Relaxed structures from a DFT study of the Σ11 (332)[1-10] symmetric tilt grain boundary in rock-salt TiC

They can include metastable forms and reference structures, such as a clean host or a free molecule. Learned potentials proposed many of the starting structures, and made any amorphous part.

One form of the boundary (52 C and 52 Ti atoms), relaxed in r2SCAN:
104
Lattice="3.0601 0 0 0 14.3529 0 0 0 24.4613" pbc="T T T"
Ti 0.765 12.062 0.17
C 0.765 4.871 0.256
Ti 2.295 0.308 0.572
C 2.295 7.506 0.76
Ti 0.765 2.951 1.115
C 0.765 10.122 1.181
C 2.295 12.707 1.533
Ti 2.295 5.536 1.654
C 0.765 0.994 1.99
Ti 0.765 8.182 2.104
Ti 2.295 10.808 2.513
C 2.295 3.595 2.702
Ti 0.765 13.34 2.861
C 0.765 6.179 3.02
Ti 2.295 1.544 3.238
C 2.295 8.845 3.574
C 0.765 11.474 3.938
Ti 0.765 4.276 4.034
C 2.295 14.008 4.178
Ti 2.295 6.873 4.308
Ti 0.765 9.669 4.812
Ti 0.765 0.346 5.375
Ti 2.295 12.217 5.366
C 2.295 1.928 5.633
C 0.765 5.961 5.592
C 2.295 3.253 5.805
C 2.295 10.43 6.413
C 2.295 9.104 6.585
C 0.765 13.138 6.626
Ti 0.765 7.522 6.843
Ti 2.295 5.041 6.852
Ti 0.765 2.492 7.406
Ti 2.295 14.049 7.91
C 2.295 6.832 8.04
Ti 0.765 11.452 8.184
C 0.765 4.298 8.28
C 2.295 1.668 8.644
Ti 2.295 8.72 8.98
C 0.765 13.356 9.198
Ti 0.765 6.164 9.357
C 2.295 10.771 9.516
Ti 2.295 3.631 9.705
Ti 0.765 1.006 10.114
C 0.765 8.17 10.228
Ti 2.295 12.712 10.564
C 2.295 5.53 10.685
C 0.765 2.945 11.037
Ti 0.765 10.127 11.103
C 2.295 0.33 11.458
Ti 2.295 7.485 11.646
Ti 0.765 4.886 12.048
C 0.765 12.047 11.962
Ti 2.295 2.291 12.401
C 2.295 9.482 12.487
Ti 0.765 14.045 12.803
C 0.765 6.847 12.991
Ti 2.295 11.402 13.346
C 2.295 4.231 13.412
C 0.765 1.646 13.764
Ti 0.765 8.817 13.885
C 2.295 13.359 14.221
Ti 2.295 6.171 14.335
Ti 0.765 3.545 14.744
C 0.765 10.758 14.933
Ti 2.295 1.013 15.092
C 2.295 8.174 15.251
Ti 0.765 12.809 15.468
C 0.765 5.508 15.805
C 2.295 2.879 16.168
Ti 2.295 10.077 16.264
C 0.765 0.345 16.409
Ti 0.765 7.48 16.539
Ti 2.295 4.684 17.043
Ti 0.765 2.136 17.597
Ti 2.295 14.007 17.605
C 2.295 8.392 17.823
C 0.765 12.425 17.864
C 0.765 11.1 18.035
C 0.765 3.923 18.644
C 0.765 5.249 18.816
C 2.295 1.215 18.857
Ti 2.295 6.83 19.074
Ti 0.765 9.312 19.082
Ti 2.295 11.861 19.636
Ti 0.765 0.304 20.14
C 0.765 7.521 20.27
Ti 2.295 2.901 20.415
C 2.295 10.055 20.511
C 0.765 12.685 20.875
Ti 0.765 5.632 21.211
C 2.295 0.997 21.429
Ti 2.295 8.189 21.587
C 0.765 3.582 21.747
Ti 0.765 10.722 21.936
Ti 2.295 13.347 22.344
C 2.295 6.183 22.459
Ti 0.765 1.641 22.795
C 0.765 8.823 22.916
Ti 2.295 4.226 23.334
C 2.295 11.408 23.268
C 0.765 14.023 23.689
Ti 0.765 6.868 23.876
C 2.295 2.306 24.192
Ti 2.295 9.467 24.278

One form of the boundary (52 C and 52 Ti atoms), relaxed in r2SCAN:
104
Lattice="3.0601 0 0 0 14.3529 0 0 0 24.3521" pbc="T T T"
C 2.349 4.76 0.231
Ti 2.35 11.941 0.188
Ti 0.815 0.194 0.594
C 0.827 7.39 0.727
Ti 2.344 2.839 1.112
C 2.359 9.999 1.185
Ti 0.813 5.421 1.61
C 0.822 12.584 1.564
C 2.346 0.877 2.004
Ti 2.353 8.058 2.066
Ti 0.838 10.694 2.523
C 0.806 3.478 2.685
Ti 2.354 13.233 2.885
C 2.335 6.059 2.954
Ti 0.809 1.436 3.243
C 0.853 8.726 3.602
Ti 2.331 4.154 4.024
C 2.376 11.352 3.983
Ti 0.787 6.729 4.242
C 0.822 13.9 4.204
Ti 2.396 9.551 4.821
Ti 2.333 0.289 5.373
Ti 0.87 12.141 5.411
C 2.271 5.835 5.489
C 0.754 1.864 5.643
C 0.747 3.199 5.794
C 1.196 10.365 6.578
C 2.349 13.096 6.639
Ti 2.197 7.45 6.707
Ti 0.712 5.007 6.789
C 2.103 9.494 7.135
Ti 2.262 2.517 7.382
C 0.674 6.963 7.895
Ti 0.755 14.131 7.892
C 2.247 4.364 8.228
Ti 2.268 11.513 8.192
C 0.733 1.748 8.635
Ti 0.661 8.935 8.786
C 2.266 13.486 9.186
Ti 2.225 6.279 9.284
C 0.717 10.896 9.548
Ti 0.715 3.729 9.651
Ti 2.256 1.113 10.093
C 2.215 8.288 10.113
Ti 0.724 12.826 10.537
C 0.699 5.657 10.594
C 2.243 3.06 11.001
Ti 2.235 10.235 11.02
C 0.719 0.45 11.44
Ti 0.697 7.621 11.516
C 2.249 12.165 11.93
Ti 2.233 5.005 11.98
Ti 0.71 2.412 12.364
C 0.711 9.593 12.407
Ti 2.245 14.159 12.77
C 2.233 6.963 12.903
Ti 0.716 11.514 13.288
C 0.701 4.354 13.361
C 2.238 1.769 13.74
Ti 2.247 8.932 13.786
Ti 0.707 6.294 14.242
C 0.714 13.476 14.18
Ti 2.222 3.659 14.699
C 2.254 10.875 14.861
Ti 0.707 1.12 15.061
C 0.725 8.294 15.13
Ti 2.251 12.917 15.419
C 2.207 5.627 15.778
C 0.685 3.001 16.159
Ti 0.729 10.199 16.2
C 2.238 0.452 16.38
Ti 2.273 7.624 16.418
Ti 0.664 4.802 16.997
Ti 0.727 14.064 17.549
Ti 2.19 2.211 17.587
C 0.789 8.518 17.666
C 2.306 12.489 17.819
C 2.313 11.154 17.97
C 0.711 1.257 18.815
C 1.864 3.988 18.754
Ti 0.863 6.903 18.883
Ti 2.348 9.346 18.965
C 0.957 4.859 19.311
Ti 0.798 11.836 19.558
Ti 2.305 0.222 20.068
C 2.386 7.39 20.071
Ti 0.793 2.84 20.369
C 0.813 9.989 20.404
C 2.327 12.605 20.811
Ti 2.399 5.418 20.962
C 0.794 0.867 21.362
Ti 0.835 8.074 21.46
C 2.343 3.457 21.724
Ti 2.345 10.624 21.827
C 0.845 6.065 22.289
Ti 0.804 13.24 22.269
Ti 2.336 1.527 22.714
C 2.361 8.696 22.77
Ti 0.825 4.118 23.196
C 0.817 11.293 23.177
C 2.341 13.903 23.616
Ti 2.363 6.732 23.692
C 0.811 2.188 24.106
Ti 0.827 9.348 24.156

One form of the boundary (52 C and 52 Ti atoms), relaxed in r2SCAN:
104
Lattice="3.0601 0 0 0 14.3529 0 0 0 24.6272" pbc="T T T"
C 2.295 3.161 0.156
Ti 0.765 12.987 0.431
C 0.765 5.775 0.57
C 2.295 8.373 0.865
Ti 2.295 1.227 1.032
C 0.765 11.001 1.251
Ti 0.765 3.813 1.562
C 2.295 13.623 1.821
Ti 2.295 6.408 1.929
Ti 0.765 9.008 2.177
C 0.765 1.865 2.467
Ti 2.295 11.665 2.577
C 2.295 4.449 2.942
Ti 0.765 14.268 3.229
C 0.765 7.096 3.296
C 2.295 9.691 3.537
Ti 2.295 2.48 3.889
C 0.765 12.275 3.992
Ti 0.765 5.131 4.314
Ti 2.295 7.78 4.569
Ti 0.765 10.354 4.692
C 2.295 0.495 4.786
Ti 2.295 12.826 5.337
C 0.765 3.117 5.418
C 2.295 5.847 5.616
C 0.765 8.669 6.122
Ti 0.765 0.937 6.198
Ti 2.295 3.716 6.698
C 0.765 11.714 6.822
C 0.765 13.171 6.786
Ti 0.765 6.612 6.894
Ti 2.295 10.045 6.857
C 0.765 8.714 7.641
C 2.295 1.897 7.915
C 2.295 5.942 8.196
Ti 2.295 13.02 8.279
C 2.295 0.823 8.754
Ti 0.765 10.524 8.995
Ti 2.295 7.966 9.162
Ti 0.765 5.429 9.554
C 0.765 12.493 9.659
Ti 2.295 2.651 10.009
C 2.295 9.883 10.179
Ti 0.765 0.058 10.525
C 0.765 7.282 10.469
C 2.295 4.611 10.8
Ti 2.295 11.842 11.12
C 0.765 2.045 11.245
Ti 0.765 9.225 11.564
Ti 2.295 6.661 11.876
C 2.295 13.803 11.863
Ti 0.765 4.019 12.215
C 0.765 11.192 12.469
Ti 2.295 1.366 12.744
C 2.295 8.578 12.884
C 0.765 5.98 13.179
Ti 0.765 13.126 13.345
C 2.295 3.352 13.565
Ti 2.295 10.54 13.876
C 0.765 0.73 14.135
Ti 0.765 7.945 14.242
Ti 2.295 5.345 14.49
C 2.295 12.488 14.781
Ti 0.765 2.688 14.891
C 0.765 9.904 15.255
Ti 2.295 0.085 15.543
C 2.295 7.257 15.61
C 0.765 4.662 15.851
Ti 0.765 11.873 16.203
C 2.295 2.078 16.305
Ti 2.295 9.222 16.628
Ti 0.765 6.573 16.882
Ti 2.295 3.999 17.006
C 0.765 13.857 17.1
Ti 0.765 1.527 17.65
C 2.295 11.236 17.732
C 0.765 8.505 17.929
C 2.295 5.684 18.436
Ti 2.295 13.416 18.512
Ti 0.765 10.637 19.012
C 2.295 1.182 19.099
C 2.295 2.639 19.135
Ti 0.765 4.308 19.17
Ti 2.295 7.741 19.207
C 2.295 5.639 19.955
C 0.765 12.456 20.228
C 0.765 8.411 20.51
Ti 0.765 1.333 20.593
C 0.765 13.529 21.068
Ti 2.295 3.829 21.308
Ti 0.765 6.387 21.475
Ti 2.295 8.924 21.868
C 2.295 1.86 21.972
Ti 0.765 11.702 22.323
C 0.765 4.47 22.493
C 2.295 7.071 22.783
Ti 2.295 14.295 22.838
C 0.765 9.742 23.114
Ti 0.765 2.511 23.434
C 2.295 12.308 23.559
Ti 2.295 5.128 23.877
C 0.765 0.55 24.177
Ti 0.765 7.692 24.189
Ti 2.295 10.334 24.529

One form of the boundary (104 C and 104 Ti atoms), relaxed in r2SCAN:
208
Lattice="6.1201 0 0 0 14.3529 0 0 0 24.5256" pbc="T T T"
C 2.296 3.171 0.162
C 5.355 3.169 0.16
Ti 0.766 12.982 0.409
Ti 3.824 12.982 0.411
C 0.764 5.779 0.568
C 3.826 5.776 0.573
C 2.293 8.374 0.836
C 5.357 8.368 0.841
Ti 2.295 1.229 1.021
Ti 5.355 1.227 1.018
C 0.765 10.991 1.218
C 3.825 10.989 1.215
Ti 0.765 3.813 1.556
Ti 3.825 3.815 1.553
C 2.295 13.62 1.796
C 5.355 13.62 1.796
Ti 2.297 6.405 1.948
Ti 5.353 6.418 1.909
Ti 0.766 9.014 2.145
Ti 3.824 9.013 2.144
C 0.765 1.865 2.449
C 3.825 1.865 2.449
Ti 2.295 11.662 2.547
Ti 5.355 11.664 2.543
C 2.294 4.459 2.97
C 5.356 4.455 2.97
Ti 0.766 14.261 3.198
Ti 3.824 14.261 3.198
C 0.778 7.089 3.308
C 3.812 7.089 3.306
C 2.295 9.689 3.511
C 5.355 9.7 3.5
Ti 2.295 2.472 3.869
Ti 5.355 2.462 3.867
C 0.766 12.279 3.952
C 3.824 12.279 3.952
Ti 0.74 5.102 4.313
Ti 3.85 5.102 4.314
Ti 5.355 7.807 4.512
Ti 2.295 7.854 4.551
C 2.295 0.486 4.749
C 5.355 0.484 4.744
Ti 0.761 10.374 4.656
Ti 3.829 10.374 4.655
Ti 2.294 12.823 5.302
Ti 5.355 12.821 5.301
C 0.754 3.097 5.397
C 3.835 3.097 5.398
C 5.355 5.872 5.573
C 2.295 5.75 6.016
C 0.765 8.702 6.075
C 3.824 8.702 6.075
Ti 0.761 0.914 6.155
Ti 3.829 0.914 6.154
Ti 2.294 3.601 6.715
Ti 5.355 3.649 6.68
C 0.766 13.176 6.748
C 3.824 13.176 6.747
Ti 0.657 6.699 6.846
Ti 3.932 6.698 6.846
Ti 2.295 10.053 6.818
Ti 5.355 10.057 6.818
C 0.763 11.719 6.779
C 3.828 11.719 6.78
C 0.767 8.743 7.609
C 3.822 8.743 7.609
C 2.294 5.682 7.659
C 2.294 1.816 7.885
C 5.356 1.858 7.867
C 5.354 5.979 8.155
Ti 2.294 13.018 8.241
Ti 5.355 13.018 8.236
C 5.354 0.804 8.738
C 2.296 0.781 8.775
Ti 0.759 10.541 8.954
Ti 3.831 10.541 8.954
Ti 5.354 7.986 9.133
Ti 2.295 8.05 9.129
Ti 0.744 5.405 9.464
Ti 3.845 5.403 9.463
C 0.764 12.491 9.617
C 3.826 12.491 9.618
Ti 2.295 2.642 9.939
Ti 5.354 2.635 9.936
C 2.295 9.881 10.132
C 5.355 9.89 10.14
C 0.777 7.268 10.379
C 3.813 7.269 10.381
Ti 0.768 0.058 10.469
Ti 3.822 0.058 10.467
C 2.294 4.628 10.69
C 5.356 4.634 10.692
Ti 2.296 11.843 11.07
Ti 5.354 11.845 11.073
C 0.764 2.048 11.18
C 3.826 2.048 11.182
Ti 0.764 9.229 11.521
Ti 3.826 9.227 11.523
Ti 2.297 6.649 11.783
Ti 5.352 6.658 11.811
C 2.295 13.802 11.808
C 5.355 13.802 11.808
Ti 0.765 4.021 12.138
Ti 3.825 4.021 12.14
C 0.765 11.184 12.423
C 3.825 11.182 12.425
Ti 2.296 1.371 12.674
Ti 5.354 1.371 12.672
C 2.294 8.577 12.836
C 5.356 8.574 12.831
C 0.763 5.985 13.104
C 3.827 5.979 13.099
Ti 0.765 13.125 13.281
Ti 3.825 13.124 13.283
C 2.296 3.364 13.478
C 5.355 3.362 13.481
Ti 2.295 10.538 13.816
Ti 5.355 10.54 13.819
C 0.765 0.733 14.059
C 3.825 0.733 14.059
Ti 0.768 7.935 14.172
Ti 3.823 7.948 14.21
Ti 2.296 5.34 14.406
Ti 5.354 5.339 14.408
C 2.295 12.488 14.712
C 5.355 12.488 14.712
Ti 0.765 2.689 14.806
Ti 3.825 2.691 14.81
C 0.765 9.897 15.233
C 3.826 9.894 15.233
Ti 2.296 0.092 15.461
Ti 5.355 0.092 15.461
C 2.308 7.264 15.569
C 5.342 7.264 15.571
C 0.765 4.653 15.763
C 3.825 4.664 15.774
Ti 0.765 11.891 16.129
Ti 3.825 11.881 16.132
C 2.296 2.074 16.215
C 5.354 2.074 16.215
Ti 2.271 9.251 16.577
Ti 5.38 9.251 16.576
Ti 0.765 6.546 16.775
Ti 3.825 6.499 16.814
Ti 2.291 3.979 16.918
Ti 5.359 3.979 16.918
C 0.765 13.869 17.007
C 3.825 13.867 17.012
Ti 0.765 1.532 17.564
Ti 3.826 1.53 17.564
C 2.285 11.256 17.661
C 5.366 11.256 17.66
C 0.765 8.481 17.835
C 2.296 5.651 18.338
C 5.355 5.651 18.338
C 3.825 8.603 18.279
Ti 2.291 13.439 18.417
Ti 5.36 13.438 18.417
Ti 0.765 10.703 18.942
C 2.297 1.177 19.01
C 5.354 1.177 19.01
C 2.292 2.634 19.043
C 5.357 2.634 19.042
Ti 3.826 10.752 18.978
Ti 0.765 4.296 19.081
Ti 3.825 4.3 19.08
Ti 2.188 7.655 19.109
Ti 5.463 7.654 19.108
C 2.298 5.61 19.871
C 5.353 5.61 19.871
C 3.826 8.671 19.922
C 0.764 12.495 20.13
C 3.826 12.537 20.148
C 0.766 8.374 20.418
Ti 0.765 1.335 20.498
Ti 3.826 1.335 20.504
C 0.766 13.549 21.001
C 3.825 13.572 21.038
Ti 2.289 3.812 21.217
Ti 5.362 3.812 21.216
Ti 3.825 6.303 21.392
Ti 0.766 6.367 21.396
Ti 2.275 8.95 21.726
Ti 5.376 8.948 21.727
C 2.294 1.862 21.881
C 5.356 1.862 21.879
Ti 0.766 11.718 22.199
Ti 3.825 11.711 22.202
C 0.765 4.463 22.402
C 3.826 4.471 22.395
C 2.307 7.084 22.644
C 5.343 7.085 22.642
Ti 2.298 14.295 22.73
Ti 5.352 14.295 22.731
C 0.764 9.719 22.955
C 3.826 9.725 22.953
Ti 0.766 2.508 23.336
Ti 3.824 2.51 23.333
C 2.294 12.305 23.445
C 5.356 12.305 23.443
Ti 2.294 5.126 23.786
Ti 5.356 5.124 23.784
Ti 3.823 7.704 24.046
C 0.765 0.551 24.071
C 3.825 0.551 24.07
Ti 0.768 7.695 24.073
Ti 2.295 10.332 24.403
Ti 5.355 10.332 24.401

The cleaved cell (52 C and 52 Ti atoms, net moment 6.9 μB), relaxed in r2SCAN:
104
Lattice="3.0601 0 0 0 14.3529 0 0 0 37.4613" pbc="T T F"
C 2.128 9.254 6.517
Ti 0.717 7.743 6.708
Ti 2.277 5.042 7.089
C 2.76 10.212 7.077
Ti 0.756 2.351 7.526
C 2.256 6.889 7.897
Ti 2.296 14.053 8.002
C 0.75 4.278 8.24
Ti 0.777 11.358 8.465
C 2.289 1.638 8.692
Ti 2.296 8.753 8.967
C 0.765 13.347 9.157
Ti 0.752 6.24 9.336
C 2.306 10.754 9.734
Ti 2.286 3.64 9.764
Ti 0.762 1 10.201
C 0.754 8.171 10.236
C 2.282 5.553 10.664
Ti 2.302 12.704 10.682
C 0.758 2.957 11.06
Ti 0.769 10.096 11.188
C 2.294 0.331 11.512
Ti 2.29 7.493 11.641
Ti 0.758 4.909 12.049
C 0.768 12.056 12.037
Ti 2.291 2.307 12.449
C 2.294 9.466 12.556
Ti 0.765 14.047 12.865
C 0.759 6.846 13.009
C 2.29 4.244 13.427
Ti 2.297 11.394 13.417
C 0.762 1.659 13.802
Ti 0.763 8.8 13.919
Ti 2.29 6.172 14.347
C 2.295 13.365 14.285
Ti 0.761 3.557 14.766
C 0.763 10.753 14.988
Ti 2.293 1.023 15.132
C 2.293 8.165 15.29
Ti 0.764 12.812 15.522
C 0.761 5.512 15.83
C 2.292 2.892 16.198
Ti 2.294 10.066 16.298
C 0.763 0.36 16.453
Ti 0.762 7.472 16.573
Ti 2.291 4.693 17.069
Ti 0.763 2.151 17.632
Ti 2.294 14.028 17.649
C 2.293 8.403 17.859
C 0.76 12.445 17.914
C 0.762 11.118 18.076
C 0.762 3.941 18.676
C 0.757 5.268 18.84
C 2.294 1.235 18.893
Ti 2.294 6.846 19.107
Ti 0.763 9.326 19.121
Ti 2.292 11.875 19.68
Ti 0.763 0.306 20.176
C 0.764 7.535 20.306
Ti 2.296 2.903 20.446
C 2.293 10.069 20.552
C 0.763 12.693 20.92
Ti 0.765 5.643 21.244
C 2.295 1.001 21.456
Ti 2.294 8.201 21.624
C 0.767 3.591 21.776
Ti 0.762 10.737 21.973
Ti 2.292 13.356 22.389
C 2.296 6.197 22.491
Ti 0.766 1.639 22.824
C 0.763 8.836 22.952
Ti 2.3 4.229 23.35
C 2.291 11.427 23.316
C 0.762 14.033 23.735
Ti 0.767 6.875 23.912
C 2.299 2.3 24.197
Ti 2.292 9.495 24.302
C 0.772 4.888 24.745
Ti 0.758 12.09 24.677
Ti 2.292 0.319 25.087
C 2.295 7.516 25.274
Ti 0.776 2.928 25.569
C 0.758 10.145 25.662
Ti 2.31 5.528 26.137
C 2.282 12.75 26.076
C 0.761 0.988 26.522
Ti 0.76 8.216 26.566
C 2.321 3.566 27.018
Ti 2.285 10.852 26.988
Ti 0.753 13.394 27.41
C 0.766 6.162 27.638
Ti 2.306 1.549 27.766
C 2.286 8.93 28.054
Ti 0.798 4.089 28.352
C 0.749 11.466 28.43
Ti 2.289 6.995 28.838
C 2.249 14.092 28.826
C 0.755 5.858 29.181
Ti 0.751 9.654 29.201
C 2.697 2.892 29.64
Ti 2.256 12.282 29.832
Ti 0.684 0.361 30.203
C 2.13 1.947 30.257
C 0.743 12.988 30.945

The cleaved cell (52 C and 52 Ti atoms, net moment 4.6 μB), relaxed in r2SCAN:
104
Lattice="3.0601 0 0 0 14.3529 0 0 0 37.4613" pbc="T T F"
C 2.323 13.333 6.348
Ti 0.779 0.026 7.052
C 2.318 1.696 7.652
Ti 2.322 12.033 7.738
C 2.306 2.978 7.914
C 2.288 9.199 8.18
Ti 0.794 7.705 8.54
C 0.781 12.997 8.661
Ti 2.302 4.855 8.905
C 2.864 10.107 8.901
Ti 0.771 2.362 9.391
C 2.302 6.904 9.697
Ti 2.285 14.01 9.905
C 0.771 4.27 10.161
Ti 0.729 11.449 10.334
C 2.291 1.612 10.656
Ti 2.307 8.797 10.813
Ti 0.77 6.221 11.149
C 0.753 13.387 11.21
C 2.259 10.786 11.593
Ti 2.293 3.629 11.652
Ti 0.756 1.007 12.092
C 0.756 8.195 12.07
C 2.291 5.576 12.519
Ti 2.286 12.731 12.59
C 0.761 2.977 12.966
Ti 0.761 10.121 13.058
C 2.288 0.348 13.451
Ti 2.29 7.509 13.488
Ti 0.761 4.932 13.917
C 0.755 12.061 13.957
Ti 2.289 2.325 14.347
C 2.285 9.481 14.422
Ti 0.759 14.069 14.779
C 0.758 6.869 14.868
C 2.289 4.27 15.309
Ti 2.29 11.406 15.311
C 0.759 1.683 15.709
Ti 0.756 8.814 15.789
Ti 2.287 6.197 16.218
C 2.287 13.378 16.196
Ti 0.759 3.585 16.652
C 0.755 10.766 16.879
Ti 2.289 1.048 17.04
C 2.287 8.181 17.161
Ti 0.759 12.827 17.43
C 0.758 5.536 17.707
C 2.288 2.918 18.092
Ti 2.287 10.077 18.183
C 0.758 0.38 18.356
Ti 0.757 7.495 18.452
Ti 2.288 4.72 18.952
Ti 0.758 2.173 19.532
Ti 2.288 14.049 19.553
C 2.288 8.419 19.738
C 0.761 12.464 19.809
C 0.759 11.137 19.961
C 0.759 3.966 20.567
C 0.759 5.291 20.721
C 2.288 1.259 20.794
Ti 2.288 6.863 20.99
Ti 0.758 9.343 21.007
Ti 2.288 11.896 21.573
Ti 0.758 0.327 22.077
C 0.758 7.547 22.189
Ti 2.288 2.916 22.362
C 2.288 10.083 22.434
C 0.758 12.711 22.81
Ti 0.758 5.653 23.136
C 2.288 1.016 23.36
Ti 2.288 8.207 23.508
C 0.758 3.605 23.684
Ti 0.758 10.743 23.847
Ti 2.288 13.379 24.28
C 2.288 6.21 24.382
Ti 0.758 1.658 24.731
C 0.758 8.841 24.828
Ti 2.288 4.246 25.248
C 2.288 11.441 25.197
C 0.758 14.051 25.637
Ti 0.758 6.886 25.802
C 2.288 2.31 26.112
Ti 2.288 9.491 26.174
Ti 0.758 12.091 26.519
C 0.758 4.907 26.655
Ti 2.288 0.34 26.989
C 2.288 7.531 27.174
Ti 0.758 2.95 27.455
C 0.758 10.148 27.514
Ti 2.288 5.566 28.021
C 2.288 12.766 27.98
C 0.758 0.988 28.48
Ti 0.758 8.24 28.467
Ti 2.288 10.844 28.822
C 2.288 3.572 28.963
Ti 0.758 13.309 29.233
Ti 2.288 1.627 29.649
C 0.758 6.206 29.568
C 2.288 8.999 29.961
Ti 0.758 4.164 30.186
C 0.758 11.516 30.2
Ti 2.288 7.064 30.775
Ti 0.758 9.827 31.046
C 0.758 5.898 31.113
